Relaxed structures: ScBr3

The amount of Se in a sheet of ScBr3 was varied, by putting it in place of one Br atom in cells of 32 and 8 atoms. In each cell the atoms and the in-plane lattice relaxed.

A sheet of ScBr3, relaxed in HSE06 (our DFT code):
8
Lattice="6.7782 0 0 -3.3891 5.8701 0 0 0 16.0777" pbc="T T F"
Br 2.163 0.167 6.512
Br 5.552 1.79 6.512
Br 2.452 3.913 6.512
Sc 0 0 8.039
Sc 3.389 1.957 8.039
Br 4.615 0.167 9.565
Br 1.226 1.79 9.565
Br 4.326 3.913 9.565

A sheet of ScBr3, relaxed in PBEsol (our DFT code):
8
Lattice="6.6561 0 0 -3.3281 5.7644 0 0 0 16.0777" pbc="T T F"
Br 2.142 0.132 6.517
Br 5.471 1.789 6.517
Br 2.371 3.843 6.517
Sc 0 0 8.039
Sc 3.328 1.921 8.039
Br 4.514 0.132 9.561
Br 1.186 1.789 9.561
Br 4.285 3.843 9.561

A sheet of ScBr3, relaxed in LDA (GPAW):
8
Lattice="6.5011 0 0 -3.2505 5.6301 0 0 0 16.0777" pbc="T T F"
Br 2.119 0.083 6.532
Br 5.37 1.794 6.532
Br 2.262 3.753 6.532
Sc 0 0 8.039
Sc 3.251 1.877 8.039
Br 4.382 0.083 9.546
Br 1.131 1.794 9.546
Br 4.239 3.753 9.546

A sheet of ScBr3, relaxed in r2SCAN+D3(BJ)-ATM (our DFT code):
8
Lattice="6.6926 0 0 -3.3463 5.796 0 0 0 16.0777" pbc="T T F"
Br 2.162 0.119 6.513
Br 5.509 1.813 6.513
Br 2.368 3.864 6.513
Sc 0 0 8.039
Sc 3.346 1.932 8.039
Br 4.53 0.119 9.565
Br 1.184 1.813 9.565
Br 4.325 3.864 9.565

Se substituting for Br in a sheet of ScBr3, 4.17% Se, spin-polarized, relaxed in HSE06 (our DFT code):
32
Lattice="13.5318 -0.0167 0 -6.7804 11.744 0 0 0 16.0777" pbc="T T F"
Br 2.154 0.173 6.429
Br 8.924 0.157 6.509
Br 5.56 1.766 6.466
Br 9.201 3.899 6.536
Br -1.221 6.018 6.548
Br 5.533 6.029 6.509
Br 8.938 7.639 6.519
Br 2.155 7.66 6.536
Br 5.823 9.747 6.466
Br -0.953 9.758 6.519
Br 12.339 1.858 6.562
Br 2.354 3.922 6.562
Sc 0.004 0 7.986
Sc 6.748 -0.009 8.022
Sc 3.378 1.949 7.986
Sc 6.766 7.83 8.022
Sc 10.134 1.934 8.061
Sc 10.14 5.848 8.064
Sc 3.39 5.87 8.061
Sc -0.002 7.821 8.064
Br 11.34 0.099 9.514
Br 4.558 0.152 9.542
Br 4.376 3.908 9.514
Br 7.721 9.808 9.542
Se 1.246 1.745 9.614
Br 7.958 1.775 9.566
Br 11.06 3.885 9.605
Br 1.237 6.043 9.605
Br 7.976 6.047 9.577
Br -2.162 7.648 9.594
Br 4.616 7.674 9.566
Br 0.907 9.796 9.577

Se substituting for Br in a sheet of ScBr3, 4.17% Se, spin-polarized, relaxed in PBEsol (our DFT code):
32
Lattice="13.2708 -0.0211 0 -6.6537 11.5245 0 0 0 16.0777" pbc="T T F"
Br 2.132 0.135 6.394
Br 8.776 0.122 6.518
Br 5.478 1.765 6.462
Br 8.983 3.82 6.547
Br 5.439 5.878 6.518
Br 2.132 7.547 6.547
Br 8.782 7.523 6.521
Br -0.974 9.573 6.521
Br 5.665 9.556 6.462
Br 12.127 1.875 6.582
Br 2.245 3.852 6.582
Br -1.18 5.871 6.558
Sc 0.013 0.003 7.963
Sc 6.614 -0.006 8.018
Sc 3.306 1.904 7.963
Sc 6.63 7.686 8.018
Sc 9.939 1.894 8.076
Sc 9.941 5.735 8.069
Sc 3.322 5.757 8.076
Sc -0.005 7.676 8.069
Br 4.436 0.113 9.532
Br 11.111 0.056 9.503
Br 4.328 3.822 9.503
Br 7.616 9.632 9.532
Se 1.242 1.676 9.598
Br 7.78 1.773 9.568
Br 10.881 3.813 9.613
Br 1.189 5.9 9.613
Br 7.796 5.909 9.577
Br -2.146 7.545 9.591
Br 4.506 7.566 9.568
Br 0.916 9.62 9.577

Se substituting for Br in a sheet of ScBr3, 4.17% Se, spin-polarized, relaxed in r2SCAN (our DFT code):
32
Lattice="13.4594 -0.0119 0 -6.74 11.6741 0 0 0 16.0777" pbc="T T F"
Br 2.162 0.139 6.425
Br 8.892 0.133 6.51
Br 5.548 1.785 6.464
Br 9.123 3.879 6.538
Br 5.521 5.969 6.51
Br 2.162 7.642 6.538
Br 8.909 7.626 6.52
Br -0.976 9.701 6.52
Br 5.763 9.692 6.464
Br 12.288 1.876 6.564
Br 2.314 3.9 6.564
Br -1.196 5.954 6.551
Sc 0.007 0.001 7.983
Sc 6.711 -0.005 8.021
Sc 3.359 1.936 7.983
Sc 6.732 7.789 8.021
Sc 10.08 1.924 8.066
Sc 3.377 5.837 8.066
Sc 10.089 5.817 8.066
Sc 0 7.775 8.066
Br 4.516 0.129 9.543
Br 11.265 0.072 9.513
Br 4.388 3.884 9.513
Br 7.713 9.758 9.543
Se 1.216 1.777 9.59
Br 7.9 1.795 9.568
Br 11.035 3.865 9.608
Br 1.218 5.98 9.608
Br 7.919 5.991 9.577
Br -2.164 7.632 9.594
Br 4.578 7.66 9.568
Br 0.935 9.741 9.577

Se substituting for Br in a sheet of ScBr3, 4.17% Se, spin-polarized, relaxed in r2SCAN+D3(BJ)-ATM (our DFT code):
32
Lattice="13.3623 -0.008 0 -6.688 11.584 0 0 0 16.0777" pbc="T T F"
Br 2.158 0.118 6.423
Br 8.838 0.113 6.511
Br 5.52 1.792 6.463
Br 9.035 3.853 6.541
Br 5.497 5.907 6.511
Br 2.159 7.605 6.541
Br 8.86 7.59 6.523
Br -0.99 9.627 6.523
Br 5.702 9.619 6.463
Br 12.205 1.88 6.559
Br 2.283 3.874 6.559
Br -1.174 5.889 6.553
Sc 0.008 0.001 7.98
Sc 6.661 -0.004 8.023
Sc 3.335 1.922 7.98
Sc 6.686 7.733 8.023
Sc 10.006 1.91 8.067
Sc 3.356 5.793 8.067
Sc 10.019 5.775 8.068
Sc 0.003 7.715 8.068
Br 4.47 0.112 9.544
Br 11.175 0.055 9.513
Br 4.379 3.854 9.513
Br 7.682 9.689 9.544
Se 1.187 1.801 9.573
Br 7.832 1.802 9.569
Br 10.981 3.836 9.608
Br 1.201 5.913 9.608
Br 7.854 5.93 9.58
Br -2.157 7.591 9.597
Br 4.537 7.622 9.569
Br 0.951 9.667 9.58

Se substituting for Br in a sheet of ScBr3, 16.7% Se, spin-polarized, relaxed in HSE06 (our DFT code):
8
Lattice="6.7337 -0.0222 0 -3.3861 5.8649 0 0 0 16.0777" pbc="T T F"
Br 2.157 0.144 6.46
Br 5.583 1.833 6.542
Br 2.329 3.864 6.542
Sc 0.003 0 8.016
Sc 3.36 1.938 8.016
Br 4.519 0.124 9.546
Br 4.342 3.931 9.546
Se 1.231 1.749 9.643

Se substituting for Br in a sheet of ScBr3, 16.7% Se, spin-polarized, relaxed in PBEsol (our DFT code):
8
Lattice="6.5803 -0.0199 0 -3.3074 5.7286 0 0 0 16.0777" pbc="T T F"
Br 2.137 0.092 6.45
Br 5.488 1.848 6.552
Br 2.212 3.776 6.552
Sc 0.009 0.006 8.01
Sc 3.275 1.892 8.01
Br 4.391 0.097 9.556
Se 1.202 1.711 9.627
Br 4.278 3.851 9.556

Se substituting for Br in a sheet of ScBr3, 16.7% Se, spin-polarized, relaxed in r2SCAN (our DFT code):
8
Lattice="6.6992 -0.0108 0 -3.359 5.8179 0 0 0 16.0777" pbc="T T F"
Br 2.167 0.111 6.461
Br 5.573 1.853 6.543
Br 2.296 3.839 6.543
Sc 0.009 0 8.018
Sc 3.342 1.924 8.018
Br 4.482 0.104 9.554
Se 1.201 1.785 9.62
Br 4.355 3.91 9.554

Se substituting for Br in a sheet of ScBr3, 16.7% Se, spin-polarized, relaxed in LDA (GPAW):
8
Lattice="6.4334 0.0217 0 -3.1979 5.5389 0 0 0 16.0777" pbc="T T F"
Br 2.129 0.034 6.482
Br -1.05 1.831 6.558
Br 2.162 3.686 6.558
Sc 0.028 0.003 8.026
Sc 3.207 1.838 8.026
Se 1.097 1.821 9.544
Br 4.285 0.054 9.559
Br 4.27 3.738 9.559

Se substituting for Br in a sheet of ScBr3, 16.7% Se, spin-polarized, relaxed in r2SCAN+D3(BJ)-ATM (our DFT code):
8
Lattice="6.6532 -0.0029 0 -3.3291 5.7661 0 0 0 16.0777" pbc="T T F"
Br 2.165 0.091 6.463
Br 5.544 1.859 6.542
Br 2.268 3.812 6.542
Sc 3.321 1.909 8.02
Sc -3.317 5.765 8.02
Br 4.444 0.089 9.557
Se 1.176 1.803 9.611
Br 4.351 3.879 9.557
